Relaxed point defects in Er6RuPd2 (P-62m)

Each is one defect in a periodic cell, named by the atoms that it adds and removes. Nearby atoms may have rearranged, and its site needn't be the most stable one. Unless it was free, the lattice is the bulk crystal's, which may come from another functional.

One interstitial H atom (Er12HPd4Ru2), relaxed in r2SCAN with the lattice free:
19
Lattice="3.4365 -6.9074 0.0006 7.3483 0.2611 0 0 0.0008 8.3395" pbc="T T T"
Er 4.435 -5.136 1.832
Er 8.898 -6.557 2.016
Pd 7.193 -4.231 2.164
Pd 3.64 -2.011 2.298
Er 0.871 -1.685 2.314
Ru 3.471 -6.605 4.168
Er 6.402 -6.649 4.168
Er 9.376 -3.949 4.167
Er 5.579 -2.758 4.167
Pd 3.64 -2.011 6.036
Er 0.871 -1.685 6.02
Pd 7.193 -4.231 6.171
Er 8.898 -6.556 6.319
Er 4.435 -5.135 6.503
H 4.039 -4.042 8.337
Er 9.148 -3.697 8.337
Er 5.732 -2.596 8.337
Er 2.924 -0.444 8.337
Ru 7.365 -0.178 8.337
